Relaxed structures: P-3m1 Ba5Ta4O15(0001) on Fm-3m CsF(100)

3 cells of Ba5Ta4O15(0001) on 5 of CsF(100), with [11-20] along [001]; the film is strained by +3.0% and −0.9% in the plane and −0.5% along its normal. The learned potential PET-MAD placed the film on the substrate, for up to three pairs of terminations. DFT then relaxed up to 6 Å on each side of the interface, with the rest of the substrate held and the rest of the film rigid, and the same atoms of each slab alone.

The interface (30 Ba, 35 Cs, 35 F, 90 O and 24 Ta atoms), relaxed in r2SCAN+rVV10:
214
Lattice="4.2077 4.2077 0 -12.6233 8.4155 0 0 0 56" pbc="T T F"
Cs -0.002 0.001 7.085
Cs -4.21 4.209 7.085
Cs -0.002 4.209 7.085
Cs -8.418 8.417 7.085
Cs -4.21 8.417 7.085
F -2.109 2.104 7.196
F 2.099 2.104 7.196
F -6.317 6.312 7.196
F -2.109 6.312 7.196
F -6.317 10.52 7.196
F -0.001 0.008 10.029
F -4.209 4.216 10.029
F -0.001 4.216 10.029
F -8.417 8.424 10.029
F -4.209 8.424 10.029
Cs -2.097 2.112 10.099
Cs 2.111 2.112 10.099
Cs -6.305 6.32 10.099
Cs -2.097 6.32 10.099
Cs -6.305 10.527 10.099
Cs 0 0 13.088
F -2.104 2.104 13.088
F 2.104 2.104 13.088
Cs -4.208 4.208 13.088
Cs 0 4.208 13.088
F -6.312 6.312 13.088
F -2.104 6.312 13.088
Cs -8.415 8.415 13.088
Cs -4.208 8.415 13.088
F -6.312 10.519 13.088
F 0 0 16.063
Cs -2.104 2.104 16.063
Cs 2.104 2.104 16.063
F -4.208 4.208 16.063
F 0 4.208 16.063
Cs -6.312 6.312 16.063
Cs -2.104 6.312 16.063
F -8.415 8.415 16.063
F -4.208 8.415 16.063
Cs -6.312 10.519 16.063
Cs 0 0 19.038
F -2.104 2.104 19.038
F 2.104 2.104 19.038
Cs -4.208 4.208 19.038
Cs 0 4.208 19.038
F -6.312 6.312 19.038
F -2.104 6.312 19.038
Cs -8.415 8.415 19.038
Cs -4.208 8.415 19.038
F -6.312 10.519 19.038
Cs -2.305 1.958 21.962
F -0.135 3.966 22.019
F 3.972 4.056 21.958
F -4.142 4.323 21.982
Cs -1.947 6.343 22.012
Cs -6.183 6.494 21.994
F -8.286 8.516 22.038
Cs -10.67 10.274 21.959
F -4.009 8.53 22.107
Cs -6.207 10.64 22.16
Cs 3.315 3.866 24.809
Cs -3.831 4.587 24.864
F 1.362 5.946 24.972
F -1.479 6.32 24.995
F -5.812 6.782 25.035
F -10.933 9.948 24.952
F -6.506 11.334 25.018
Cs -0.443 3.325 25.056
Cs -3.367 8.546 25.09
Cs -8.002 8.852 25.094
Ba 0.018 6.001 27.21
Ba -10.999 8.63 27.184
O -2.078 3.776 27.637
Ba -5.671 7.104 27.577
O -1.163 0.853 27.668
O 0.864 3.267 27.681
O -2.884 6.487 27.732
O -6.177 9.889 27.727
O -9.102 10.714 27.665
O -4.776 4.436 27.751
O -7.603 5.166 27.806
O -8.463 7.807 27.766
Ta 2.474 3.545 28.54
Ta -3.184 4.897 28.602
Ta -8.883 6.214 28.627
Ba -0.789 2.566 29.661
Ba -7.911 9.529 29.743
Ba -2.248 8.114 29.78
O -3.648 3.175 30.023
O 1.31 4.644 30.049
O -1.479 5.348 29.997
O -7.095 6.762 30.046
O -5.058 8.775 30.048
O -10.698 10.159 29.99
O -8.522 12.335 30.033
O -4.356 6.017 30.068
O -9.978 7.383 30.065
Ta 0.126 5.793 31.056
Ta -5.524 7.187 31.103
Ta -11.142 8.598 31.054
O 0.333 1.343 32.28
O -2.471 2.046 32.28
Ba 2.438 3.449 32.281
O -0.366 4.151 32.282
Ba -3.172 4.851 32.281
O -5.976 5.554 32.282
Ba -8.783 6.254 32.281
O -1.07 6.954 32.28
O -3.874 7.656 32.28
O -6.68 8.356 32.28
O -9.484 9.059 32.28
O -7.379 11.164 32.282
Ta -0.832 2.511 33.497
Ta -2.235 8.121 33.497
Ta -7.845 9.524 33.497
O -1.29 0.923 34.53
O 0.767 2.966 34.521
O -2.006 3.674 34.521
O -4.844 4.369 34.521
O -2.693 6.533 34.53
O -8.303 7.936 34.53
O -3.409 9.284 34.521
O -6.246 9.979 34.521
O -9.019 10.687 34.521
Ba 0.099 5.79 34.769
Ba -5.512 7.193 34.769
Ba -11.122 8.595 34.769
Ta 2.448 3.438 35.963
Ta -3.162 4.84 35.963
Ta -8.772 6.243 35.963
O -3.626 3.266 36.823
O 1.278 4.583 36.817
O -1.572 5.287 36.813
O -4.333 5.986 36.817
O -7.182 6.689 36.813
O -9.943 7.389 36.817
O -5.028 8.877 36.823
O -10.638 10.279 36.823
O -8.585 12.3 36.813
Ba -0.83 2.513 37.34
Ba -2.233 8.123 37.34
Ba -7.843 9.526 37.34
Ba 0.094 5.785 38.944
Ba -5.516 7.188 38.944
Ba -11.127 8.59 38.944
O 0.837 3.007 39.468
O -2.011 3.715 39.468
O -4.773 4.41 39.468
O 2.884 5.034 39.46
O -7.621 5.117 39.468
O -2.726 6.437 39.46
O -8.337 7.839 39.46
O -6.176 10.02 39.468
O -9.024 10.727 39.468
Ta 2.426 3.457 40.319
Ta -3.185 4.86 40.319
Ta -8.795 6.262 40.319
Ba -0.834 2.509 41.514
Ba -2.236 8.119 41.514
Ba -7.847 9.522 41.514
O -3.65 3.17 41.755
O 1.271 4.621 41.764
O -1.501 5.332 41.761
O -4.34 6.023 41.764
O -7.111 6.735 41.761
O -9.95 7.426 41.764
O -5.053 8.781 41.755
O -10.663 10.183 41.755
O -8.514 12.345 41.761
Ta 0.097 5.787 42.785
Ta -5.513 7.189 42.785
Ta -11.124 8.592 42.785
O 0.333 1.343 44.002
O -2.471 2.046 44.003
Ba 2.438 3.449 44.003
O -0.366 4.151 44.004
Ba -3.172 4.851 44.003
O -5.976 5.554 44.004
Ba -8.783 6.254 44.003
O -1.07 6.954 44.002
O -3.874 7.656 44.003
O -6.68 8.356 44.002
O -9.484 9.059 44.003
O -7.379 11.164 44.004
Ta -0.832 2.511 45.217
Ta -2.235 8.121 45.217
Ta -7.845 9.524 45.217
O -2.007 3.68 46.232
O -7.617 5.082 46.232
O -9.02 10.693 46.232
O -1.27 0.939 46.274
O 0.734 2.951 46.279
O -4.877 4.354 46.279
O -2.672 6.549 46.274
O -8.282 7.951 46.274
O -6.279 9.964 46.279
Ba 0.119 5.779 46.572
Ba -5.491 7.181 46.572
Ba -11.102 8.584 46.572
Ta 2.477 3.419 47.725
Ta -3.134 4.821 47.725
Ta -8.744 6.224 47.725
O 1.318 4.578 48.547
O -4.293 5.981 48.547
O -9.903 7.383 48.547
O -3.592 3.249 48.564
O -1.557 5.248 48.569
O -7.168 6.65 48.569
O -4.995 8.86 48.564
O -10.605 10.262 48.564
O -8.57 12.261 48.569
Ba -0.736 2.451 48.847
Ba -2.138 8.062 48.847
Ba -7.748 9.464 48.847

The strained slab of P-3m1 Ba5Ta4O15(0001) alone (30 Ba, 90 O and 24 Ta atoms), relaxed in r2SCAN+rVV10:
144
Lattice="4.2077 4.2077 0 -12.6233 8.4155 0 0 0 34.56" pbc="T T F"
Ba 0.015 5.795 6.597
Ba -5.595 7.198 6.597
Ba -11.206 8.601 6.597
O 0.91 2.832 6.858
O -1.869 3.916 6.901
O -4.7 4.235 6.858
O 2.626 5.094 6.892
O -7.479 5.318 6.901
O -2.985 6.497 6.892
O -8.595 7.899 6.892
O -6.103 9.845 6.858
O -8.882 10.929 6.901
Ta 2.402 3.467 7.728
Ta -3.208 4.869 7.728
Ta -8.818 6.272 7.728
Ba -0.845 2.521 8.88
Ba -2.248 8.131 8.88
Ba -7.858 9.534 8.88
O -3.609 3.132 9.163
O 1.217 4.561 9.206
O -1.495 5.404 9.182
O -4.393 5.964 9.206
O -7.105 6.806 9.182
O -10.003 7.366 9.206
O -5.012 8.742 9.163
O -10.622 10.145 9.163
O -8.508 12.417 9.182
Ta 0.099 5.783 10.232
Ta -5.511 7.186 10.232
Ta -11.121 8.589 10.232
O 0.338 1.339 11.436
O -2.466 2.042 11.436
Ba 2.443 3.445 11.437
O -0.361 4.147 11.438
Ba -3.167 4.847 11.437
O -5.971 5.55 11.438
Ba -8.778 6.25 11.437
O -1.065 6.95 11.436
O -3.869 7.652 11.436
O -6.675 8.352 11.436
O -9.479 9.055 11.436
O -7.374 11.16 11.438
Ta -0.828 2.507 12.653
Ta -2.23 8.117 12.653
Ta -7.84 9.52 12.653
O -1.286 0.919 13.686
O 0.772 2.962 13.677
O -2.001 3.67 13.677
O -4.839 4.365 13.677
O -2.688 6.529 13.686
O -8.298 7.932 13.686
O -3.404 9.28 13.677
O -6.241 9.975 13.677
O -9.014 10.683 13.677
Ba 0.104 5.786 13.925
Ba -5.507 7.189 13.925
Ba -11.117 8.591 13.925
Ta 2.453 3.433 15.119
Ta -3.157 4.836 15.119
Ta -8.768 6.239 15.119
O -3.621 3.262 15.979
O 1.283 4.58 15.973
O -1.567 5.283 15.97
O -4.328 5.982 15.973
O -7.177 6.685 15.97
O -9.938 7.385 15.973
O -5.023 8.873 15.979
O -10.634 10.275 15.979
O -8.58 12.296 15.97
Ba -0.825 2.509 16.496
Ba -2.228 8.119 16.496
Ba -7.838 9.522 16.496
Ba 0.099 5.781 18.1
Ba -5.511 7.184 18.1
Ba -11.122 8.586 18.1
O 0.842 3.003 18.624
O -2.006 3.711 18.624
O -4.768 4.406 18.624
O 2.889 5.03 18.616
O -7.617 5.113 18.624
O -2.721 6.433 18.616
O -8.332 7.835 18.616
O -6.171 10.016 18.624
O -9.019 10.723 18.624
Ta 2.43 3.453 19.476
Ta -3.18 4.856 19.476
Ta -8.79 6.258 19.476
Ba -0.829 2.505 20.67
Ba -2.231 8.115 20.67
Ba -7.842 9.518 20.67
O -3.645 3.166 20.911
O 1.276 4.617 20.92
O -1.496 5.328 20.917
O -4.335 6.019 20.92
O -7.106 6.731 20.917
O -9.945 7.422 20.92
O -5.048 8.777 20.911
O -10.658 10.179 20.911
O -8.509 12.341 20.917
Ta 0.102 5.783 21.942
Ta -5.508 7.185 21.942
Ta -11.119 8.588 21.942
O 0.338 1.339 23.158
O -2.466 2.042 23.159
Ba 2.443 3.445 23.159
O -0.361 4.147 23.16
Ba -3.167 4.847 23.159
O -5.971 5.55 23.16
Ba -8.778 6.25 23.159
O -1.065 6.95 23.158
O -3.869 7.652 23.159
O -6.675 8.352 23.158
O -9.479 9.055 23.159
O -7.374 11.16 23.16
Ta -0.827 2.507 24.373
Ta -2.23 8.117 24.373
Ta -7.84 9.52 24.373
O -1.265 0.934 25.43
O 0.738 2.947 25.435
O -2.002 3.676 25.388
O -4.872 4.35 25.435
O -7.612 5.078 25.388
O -2.667 6.545 25.43
O -8.277 7.947 25.43
O -6.275 9.96 25.435
O -9.015 10.689 25.388
Ba 0.124 5.775 25.728
Ba -5.486 7.178 25.728
Ba -11.097 8.58 25.728
Ta 2.482 3.415 26.881
Ta -3.129 4.817 26.881
Ta -8.739 6.22 26.881
O -3.587 3.245 27.72
O 1.323 4.574 27.703
O -1.553 5.244 27.725
O -4.288 5.977 27.703
O -7.163 6.646 27.725
O -9.898 7.379 27.703
O -4.99 8.856 27.72
O -10.6 10.258 27.72
O -8.565 12.257 27.725
Ba -0.731 2.447 28.003
Ba -2.133 8.058 28.003
Ba -7.744 9.46 28.003
